Relaxed surfaces of HgVO3 (P-1)

Miller indices refer to the conventional cell with roughly a = 3.5 Å, b = 5.1 Å, c = 8.4 Å, alpha = 95.0°, beta = 87.2°, gamma = 69.1°. A slab's termination, or an adsorbate's site, needn't be the most stable one. Unless it was free, the lattice is the bulk crystal's, which may come from another functional.

A (01-1) slab (6 Hg, 18 O and 6 V atoms), relaxed in r2SCAN with the first 12 atoms held:
30
Lattice="3.5391 0 0 1.3261 9.2448 0 0 0 29.0154" pbc="T T F"
O 3.993 5.473 11.608
O 4.004 7.524 13.078
V 4.012 5.166 13.239
O 4.009 3.468 13.307
O 2.235 5.474 13.705
Hg 1.873 2.051 14.159
Hg 4.367 9.115 14.856
O 4.005 5.692 15.31
O 2.232 7.698 15.708
V 2.228 6 15.776
O 2.236 3.642 15.937
O 2.247 5.693 17.407
O 2.214 7.633 7.613
O 2.226 5.21 8.809
V 2.226 6.934 9.024
O 3.991 7.258 9.538
Hg 3.669 3.929 9.677
Hg 1.323 1.863 10.645
O 2.219 7.656 10.996
O 2.656 0.375 11.418
V 3.983 7.906 11.462
O 2.258 1.546 17.598
V 2.257 3.26 17.554
O 4.021 3.51 18.02
Hg 0.052 0.058 18.371
Hg 2.571 7.237 19.339
O 2.25 3.908 19.478
V 4.014 4.232 19.991
O 4.014 5.956 20.207
O 4.027 3.533 21.402

A (01-2) slab (8 Hg, 24 O and 8 V atoms), relaxed in r2SCAN with the first 18 atoms held:
40
Lattice="3.5391 0 0 -0.4557 11.8915 0 0 0 26.7711" pbc="T T F"
O 2.223 5.139 10.808
V 0.446 5.256 11.354
O 0.47 0.516 11.497
Hg 2.585 8.493 11.631
Hg 1.418 10.777 11.775
O 0.45 6.863 11.909
V 0.473 2.122 12.052
O 2.235 2.239 12.598
O 0.465 4.377 12.761
O 1.78 11.612 14.01
O 0.466 1.858 14.173
V 2.228 1.975 14.719
O 1.796 9.127 14.863
Hg 0.828 5.212 14.996
Hg 3.199 7.496 15.14
O 2.232 3.582 15.274
V 1.799 10.733 15.418
O 0.022 10.85 15.963
O 0.396 8.217 7.323
O 2.175 6.243 7.367
V 2.297 8.255 7.873
O 2.149 10.038 7.95
O 2.245 3.68 8.14
Hg 0.65 11.507 8.168
Hg 0.051 1.972 8.435
V 2.226 5.264 8.704
O 0.453 5.449 9.266
O 2.294 7.778 9.434
O 0.449 2.977 10.633
O 2.252 1.121 16.138
O -0.048 8.211 17.337
O 1.793 10.54 17.505
V 0.019 10.726 18.067
Hg 2.65 2.126 18.337
O 0.456 0.418 18.631
Hg 1.596 4.483 18.603
O 0.096 5.951 18.821
V -0.051 7.734 18.898
O 1.85 7.772 19.449
O 0.07 9.747 19.404

A (11-1) slab (8 Hg, 24 O and 8 V atoms), relaxed in r2SCAN with the first 14 atoms held:
40
Lattice="5.0176 0 0 -2.4192 9.144 0 0 0 27.995" pbc="T T F"
Hg 2.105 7.095 12.018
O 2.262 3.028 12.06
O 0.337 4.224 12.848
Hg 0.494 0.157 12.89
O 2.93 5.34 13.453
O 0.104 6.747 13.8
V 1.934 3.237 13.867
V -0.575 5.225 14.128
O 1.255 1.714 14.195
O 3.446 3.122 14.542
O 1.022 4.237 15.147
Hg 0.865 8.304 15.105
O -0.903 5.433 15.935
Hg 4.272 1.366 15.977
O 1.586 1.977 7.129
O 2.804 4.392 7.523
V 2.354 2.864 8.196
Hg -1.491 5.971 8.616
O 3.625 1.909 9.033
O 1.459 3.059 9.719
Hg -0.643 8.079 9.794
O -0.889 4.176 10.438
O 1.291 5.599 10.714
V 3.206 2.034 10.783
O 2.446 0.503 11.046
V 0.642 4.071 11.049
O -0.345 1.889 11.516
O 1.704 6.572 16.479
V 0.717 4.39 16.946
O -1.088 7.958 16.949
V 3.17 6.427 17.212
O 0.067 2.863 17.281
O 2.248 4.285 17.557
Hg 2.001 0.382 18.201
O -0.1 5.403 18.276
O 2.752 6.552 18.962
Hg 2.85 2.49 19.379
V -0.996 5.597 19.799
O 3.572 4.07 20.472
O -0.227 6.484 20.866

A (101) slab (8 Hg, 24 O and 8 V atoms), relaxed in r2SCAN with the first 14 atoms held:
40
Lattice="5.0262 0 0 -2.1286 8.8786 0 0 0 27.2353" pbc="T T F"
Hg 3.681 1.341 11.515
O 0.043 7.094 11.591
Hg 0.463 2.847 12.547
O 1.973 5.973 12.47
O -0.617 4.91 13.179
V 0.384 7.038 13.422
O 2.211 3.543 13.627
O 1.059 8.586 13.608
V 2.887 5.091 13.813
O -1.139 7.219 14.056
Hg -0.09 0.403 14.688
O 1.297 6.156 14.765
O 3.228 5.035 15.644
Hg 1.718 1.909 15.721
O -0.194 6.287 6.755
O 0.983 8.809 6.942
V 0.107 7.528 7.714
Hg 3.519 1.685 7.934
O -1.354 8.17 8.497
Hg 3.697 4.01 9.024
O 0.782 7.025 9.276
O 3.15 5.842 9.971
V -0.918 8.038 10.28
O 1.918 0.679 10.497
O 0.895 4.563 10.451
V 1.569 6.027 10.673
O 2.622 8.16 10.986
O 0.648 3.969 16.249
V 1.701 6.102 16.563
O 3.481 2.572 16.739
O 2.375 7.566 16.784
V -0.838 4.091 16.956
O 0.12 6.286 17.264
O 2.489 5.104 17.96
Hg -0.426 8.119 18.211
O -0.402 3.959 18.739
Hg 1.88 1.565 19.302
V 3.164 4.601 19.522
O 2.287 3.32 20.293
O 3.464 5.842 20.481
